Relaxed structures from a DFT study of these cases, among others:
- an antiparallel bilayer of PtS2 on GaS in AbbA BaC stacking; sites lettered from the bottom, anions in capitals, strained to a common lattice
- an antiparallel bilayer of PtS2 on GaS in AbbA CbA stacking; sites lettered from the bottom, anions in capitals, strained to a common lattice
- an antiparallel bilayer of PtS2 on GaS midway between AbbA BaC and AbbA CbA stacking; sites lettered from the bottom, anions in capitals, strained to a common lattice
- an antiparallel bilayer of PtS2 on GaS in AbbA AcB stacking; sites lettered from the bottom, anions in capitals, strained to a common lattice
- an antiparallel bilayer of PtS2 on GaS sliding from AbbA BaC to AbbA CbA stacking; sites lettered from the bottom, anions in capitals, strained to a common lattice
- an antiparallel bilayer of PtS2 on GaS with its upper layer shifted 1/6 of the cell's long diagonal from AbbA AcB stacking; sites lettered from the bottom, anions in capitals, strained to a common lattice
- an antiparallel bilayer of PtS2 on GaS with its upper layer shifted 5/12 of the cell's long diagonal from AbbA AcB stacking; sites lettered from the bottom, anions in capitals, strained to a common lattice
- an antiparallel bilayer of PtS2 on GaS with its upper layer shifted 7/12 of the cell's long diagonal from AbbA AcB stacking; sites lettered from the bottom, anions in capitals, strained to a common lattice

They can include metastable forms, forms that only their symmetry keeps from distorting, and reference structures, such as a clean host or a free molecule. Many lattices were held, and may come from another functional.

A free-standing sheet (2 Ga, 1 Pt and 4 S atoms), relaxed in r2SCAN+rVV10:
7
Lattice="3.0757 -1.7758 0 3.0757 1.7758 0 0 0 25" pbc="T T F"
S 0 0 7.09
Ga 2.05 0 8.179
Ga 2.05 0 10.616
S 0 0 11.705
S 0 0 15.47
Pt 4.101 0 16.705
S 2.05 0 17.939

A free-standing sheet (2 Ga, 1 Pt and 4 S atoms), relaxed in r2SCAN+rVV10 with the layers' lateral shift held:
7
Lattice="3.0757 -1.7758 0 3.0757 1.7758 0 0 0 25" pbc="T T F"
S 0.012 0 7.222
Ga 2.063 0 8.31
Ga 2.04 0 10.747
S 6.137 0 11.836
S 1.028 0 15.321
Pt 5.125 0 16.554
S 3.074 0 17.789

A free-standing sheet (2 Ga, 1 Pt and 4 S atoms), relaxed in r2SCAN+rVV10:
7
Lattice="3.0757 -1.7758 0 3.0757 1.7758 0 0 0 25" pbc="T T F"
S 0 0 7.41
Ga 2.05 0 8.498
Ga 2.05 0 10.935
S 0 0 12.023
S 2.05 0 15.154
Pt 0 0 16.386
S 4.101 0 17.622

A free-standing sheet (2 Ga, 1 Pt and 4 S atoms), relaxed in r2SCAN+rVV10 with the layers' lateral shift held:
7
Lattice="3.0757 -1.7758 0 3.0757 1.7758 0 0 0 25" pbc="T T F"
S 6.145 0 7.38
Ga 2.044 0 8.469
Ga 2.057 0 10.906
S 0.006 0 11.994
S 2.563 0 15.171
Pt 0.512 0 16.403
S 4.614 0 17.639

A free-standing sheet (2 Ga, 1 Pt and 4 S atoms), relaxed in r2SCAN+rVV10 with the layers' lateral shift held:
7
Lattice="3.0757 -1.7758 0 3.0757 1.7758 0 0 0 25" pbc="T T F"
S 6.15 0 7.363
Ga 2.049 0 8.451
Ga 2.053 0 10.889
S 0 0 11.976
S 3.077 0 15.188
Pt 1.024 0 16.419
S 5.126 0 17.655

A free-standing sheet (2 Ga, 1 Pt and 4 S atoms), relaxed in r2SCAN+rVV10 with the layers' lateral shift held:
7
Lattice="3.0757 -1.7758 0 3.0757 1.7758 0 0 0 25" pbc="T T F"
S 0.005 0 7.4
Ga 2.055 0 8.489
Ga 2.047 0 10.926
S 6.145 0 12.013
S 3.59 0 15.146
Pt 1.536 0 16.376
S 5.638 0 17.613

A free-standing sheet (2 Ga, 1 Pt and 4 S atoms), relaxed in r2SCAN+rVV10:
7
Lattice="3.0757 -1.7758 0 3.0757 1.7758 0 0 0 25" pbc="T T F"
S 0 0 7.45
Ga 2.05 0 8.538
Ga 2.05 0 10.976
S 0 0 12.062
S 4.101 0 15.103
Pt 2.05 0 16.331
S 0 0 17.569

A free-standing sheet (2 Ga, 1 Pt and 4 S atoms), relaxed in r2SCAN+rVV10 with the layers' lateral shift held:
7
Lattice="3.0757 -1.7758 0 3.0757 1.7758 0 0 0 25" pbc="T T F"
S 6.141 0 7.223
Ga 2.04 0 8.311
Ga 2.059 0 10.748
S 0.013 0 11.837
S 5.123 0 15.32
Pt 3.077 0 16.553
S 1.026 0 17.788

A free-standing sheet (2 Ga, 1 Pt and 4 S atoms), relaxed in rev-vdW-DF2:
7
Lattice="3.0941 -1.7864 0 3.0941 1.7864 0 0 0 25" pbc="T T F"
S 0 0 7.103
Ga 2.063 0 8.209
Ga 2.063 0 10.661
S 0 0 11.769
S 0 0 15.444
Pt 4.126 0 16.679
S 2.063 0 17.914

A free-standing sheet (2 Ga, 1 Pt and 4 S atoms), relaxed in rev-vdW-DF2 with the layers' lateral shift held:
7
Lattice="3.0941 -1.7864 0 3.0941 1.7864 0 0 0 25" pbc="T T F"
S 0.013 0 7.228
Ga 2.075 0 8.334
Ga 2.052 0 10.787
S 6.174 0 11.894
S 1.034 0 15.303
Pt 5.156 0 16.537
S 3.093 0 17.772

A free-standing sheet (2 Ga, 1 Pt and 4 S atoms), relaxed in rev-vdW-DF2:
7
Lattice="3.0941 -1.7864 0 3.0941 1.7864 0 0 0 25" pbc="T T F"
S 0 0 7.409
Ga 2.063 0 8.514
Ga 2.063 0 10.968
S 0 0 12.075
S 2.063 0 15.146
Pt 0 0 16.379
S 4.126 0 17.616

A free-standing sheet (2 Ga, 1 Pt and 4 S atoms), relaxed in rev-vdW-DF2 with the layers' lateral shift held:
7
Lattice="3.0941 -1.7864 0 3.0941 1.7864 0 0 0 25" pbc="T T F"
S 6.184 0 7.383
Ga 2.058 0 8.489
Ga 2.068 0 10.942
S 0.005 0 12.049
S 2.578 0 15.159
Pt 0.515 0 16.391
S 4.642 0 17.627

A free-standing sheet (2 Ga, 1 Pt and 4 S atoms), relaxed in rev-vdW-DF2 with the layers' lateral shift held:
7
Lattice="3.0941 -1.7864 0 3.0941 1.7864 0 0 0 25" pbc="T T F"
S 0 0 7.375
Ga 2.063 0 8.481
Ga 2.064 0 10.934
S 6.187 0 12.041
S 3.095 0 15.163
Pt 1.03 0 16.395
S 5.157 0 17.631

A free-standing sheet (2 Ga, 1 Pt and 4 S atoms), relaxed in rev-vdW-DF2 with the layers' lateral shift held:
7
Lattice="3.0941 -1.7864 0 3.0941 1.7864 0 0 0 25" pbc="T T F"
S 0.007 0 7.42
Ga 2.07 0 8.526
Ga 2.058 0 10.98
S 6.179 0 12.086
S 3.612 0 15.11
Pt 1.545 0 16.34
S 5.672 0 17.578

A free-standing sheet (2 Ga, 1 Pt and 4 S atoms), relaxed in rev-vdW-DF2:
7
Lattice="3.0941 -1.7864 0 3.0941 1.7864 0 0 0 25" pbc="T T F"
S 0 0 7.48
Ga 2.063 0 8.586
Ga 2.063 0 11.04
S 0 0 12.145
S 4.126 0 15.054
Pt 2.063 0 16.282
S 0 0 17.521

A free-standing sheet (2 Ga, 1 Pt and 4 S atoms), relaxed in rev-vdW-DF2 with the layers' lateral shift held:
7
Lattice="3.0941 -1.7864 0 3.0941 1.7864 0 0 0 25" pbc="T T F"
S 6.176 0 7.232
Ga 2.051 0 8.338
Ga 2.073 0 10.791
S 0.015 0 11.898
S 5.154 0 15.297
Pt 3.096 0 16.531
S 1.033 0 17.766

A free-standing sheet (2 Ga, 1 Pt and 4 S atoms), relaxed in optB86b-vdW:
7
Lattice="3.0895 -1.7837 0 3.0895 1.7837 0 0 0 25" pbc="T T F"
S 0 0 7.104
Ga 2.06 0 8.211
Ga 2.06 0 10.66
S 0 0 11.769
S 0 0 15.437
Pt 4.119 0 16.674
S 2.06 0 17.911

A free-standing sheet (2 Ga, 1 Pt and 4 S atoms), relaxed in optB86b-vdW with the layers' lateral shift held:
7
Lattice="3.0895 -1.7837 0 3.0895 1.7837 0 0 0 25" pbc="T T F"
S 0.013 0 7.226
Ga 2.072 0 8.334
Ga 2.048 0 10.782
S 6.164 0 11.891
S 1.032 0 15.3
Pt 5.148 0 16.536
S 3.088 0 17.774

A free-standing sheet (2 Ga, 1 Pt and 4 S atoms), relaxed in optB86b-vdW:
7
Lattice="3.0895 -1.7837 0 3.0895 1.7837 0 0 0 25" pbc="T T F"
S 0 0 7.406
Ga 2.06 0 8.513
Ga 2.06 0 10.962
S 0 0 12.071
S 2.06 0 15.145
Pt 0 0 16.38
S 4.119 0 17.619

A free-standing sheet (2 Ga, 1 Pt and 4 S atoms), relaxed in optB86b-vdW with the layers' lateral shift held:
7
Lattice="3.0895 -1.7837 0 3.0895 1.7837 0 0 0 25" pbc="T T F"
S 6.173 0 7.38
Ga 2.054 0 8.488
Ga 2.065 0 10.937
S 0.006 0 12.045
S 2.574 0 15.156
Pt 0.515 0 16.391
S 4.635 0 17.63

A free-standing sheet (2 Ga, 1 Pt and 4 S atoms), relaxed in optB86b-vdW with the layers' lateral shift held:
7
Lattice="3.0895 -1.7837 0 3.0895 1.7837 0 0 0 25" pbc="T T F"
S 0 0 7.371
Ga 2.06 0 8.478
Ga 2.061 0 10.927
S 6.177 0 12.035
S 3.091 0 15.163
Pt 1.029 0 16.397
S 5.149 0 17.636

A free-standing sheet (2 Ga, 1 Pt and 4 S atoms), relaxed in optB86b-vdW with the layers' lateral shift held:
7
Lattice="3.0895 -1.7837 0 3.0895 1.7837 0 0 0 25" pbc="T T F"
S 0.007 0 7.413
Ga 2.066 0 8.52
Ga 2.055 0 10.969
S 6.17 0 12.077
S 3.607 0 15.115
Pt 1.543 0 16.347
S 5.663 0 17.587

A free-standing sheet (2 Ga, 1 Pt and 4 S atoms), relaxed in optB86b-vdW:
7
Lattice="3.0895 -1.7837 0 3.0895 1.7837 0 0 0 25" pbc="T T F"
S 0 0 7.468
Ga 2.06 0 8.576
Ga 2.06 0 11.025
S 0 0 12.132
S 4.119 0 15.064
Pt 2.06 0 16.294
S 0 0 17.536

A free-standing sheet (2 Ga, 1 Pt and 4 S atoms), relaxed in optB86b-vdW with the layers' lateral shift held:
7
Lattice="3.0895 -1.7837 0 3.0895 1.7837 0 0 0 25" pbc="T T F"
S 6.166 0 7.231
Ga 2.047 0 8.338
Ga 2.07 0 10.787
S 0.015 0 11.895
S 5.146 0 15.294
Pt 3.091 0 16.53
S 1.031 0 17.768

A free-standing sheet (2 Ga, 1 Pt and 4 S atoms), relaxed in LDA:
7
Lattice="3.0531 -1.7627 0 3.0531 1.7627 0 0 0 25" pbc="T T F"
S 0 0 7.175
Ga 2.035 0 8.26
Ga 2.035 0 10.669
S 0 0 11.757
S 0 0 15.415
Pt 4.071 0 16.628
S 2.035 0 17.84

A free-standing sheet (2 Ga, 1 Pt and 4 S atoms), relaxed in LDA with the layers' lateral shift held:
7
Lattice="3.0531 -1.7627 0 3.0531 1.7627 0 0 0 25" pbc="T T F"
S 0.008 0 7.31
Ga 2.044 0 8.396
Ga 2.028 0 10.806
S 6.097 0 11.894
S 1.019 0 15.259
Pt 5.088 0 16.471
S 3.052 0 17.683

A free-standing sheet (2 Ga, 1 Pt and 4 S atoms), relaxed in LDA:
7
Lattice="3.0531 -1.7627 0 3.0531 1.7627 0 0 0 25" pbc="T T F"
S 0 0 7.517
Ga 2.035 0 8.603
Ga 2.035 0 11.014
S 0 0 12.102
S 2.035 0 15.064
Pt 0 0 16.275
S 4.071 0 17.489

A free-standing sheet (2 Ga, 1 Pt and 4 S atoms), relaxed in LDA with the layers' lateral shift held:
7
Lattice="3.0531 -1.7627 0 3.0531 1.7627 0 0 0 25" pbc="T T F"
S 6.102 0 7.489
Ga 2.031 0 8.575
Ga 2.04 0 10.985
S 0.004 0 12.073
S 2.544 0 15.081
Pt 0.509 0 16.292
S 4.58 0 17.506

A free-standing sheet (2 Ga, 1 Pt and 4 S atoms), relaxed in LDA with the layers' lateral shift held:
7
Lattice="3.0531 -1.7627 0 3.0531 1.7627 0 0 0 25" pbc="T T F"
S 0 0 7.48
Ga 2.035 0 8.566
Ga 2.037 0 10.976
S 6.105 0 12.063
S 3.054 0 15.086
Pt 1.016 0 16.296
S 5.089 0 17.51

A free-standing sheet (2 Ga, 1 Pt and 4 S atoms), relaxed in LDA with the layers' lateral shift held:
7
Lattice="3.0531 -1.7627 0 3.0531 1.7627 0 0 0 25" pbc="T T F"
S 0.006 0 7.54
Ga 2.041 0 8.626
Ga 2.032 0 11.036
S 6.098 0 12.123
S 3.564 0 15.014
Pt 1.524 0 16.222
S 5.597 0 17.438

A free-standing sheet (2 Ga, 1 Pt and 4 S atoms), relaxed in LDA:
7
Lattice="3.0531 -1.7627 0 3.0531 1.7627 0 0 0 25" pbc="T T F"
S 0 0 7.621
Ga 2.035 0 8.707
Ga 2.035 0 11.117
S 0 0 12.203
S 4.071 0 14.93
Pt 2.035 0 16.134
S 0 0 17.352

A free-standing sheet (2 Ga, 1 Pt and 4 S atoms), relaxed in LDA with the layers' lateral shift held:
7
Lattice="3.0531 -1.7627 0 3.0531 1.7627 0 0 0 25" pbc="T T F"
S 6.099 0 7.313
Ga 2.028 0 8.399
Ga 2.041 0 10.808
S 0.009 0 11.896
S 5.086 0 15.256
Pt 3.055 0 16.467
S 1.018 0 17.68

A free-standing sheet (2 Ga, 1 Pt and 4 S atoms), relaxed in r2SCAN+rVV10 with the layers' lateral shift held:
7
Lattice="3.0757 -1.7758 0 3.0757 1.7758 0 0 0 25" pbc="T T F"
S 3.074 1.763 7.305
Ga 2.049 -0.013 8.394
Ga 2.052 0.011 10.831
S 3.077 -1.76 11.919
S 3.076 0.441 15.243
Pt 1.025 0.446 16.476
S 5.126 0.445 17.711
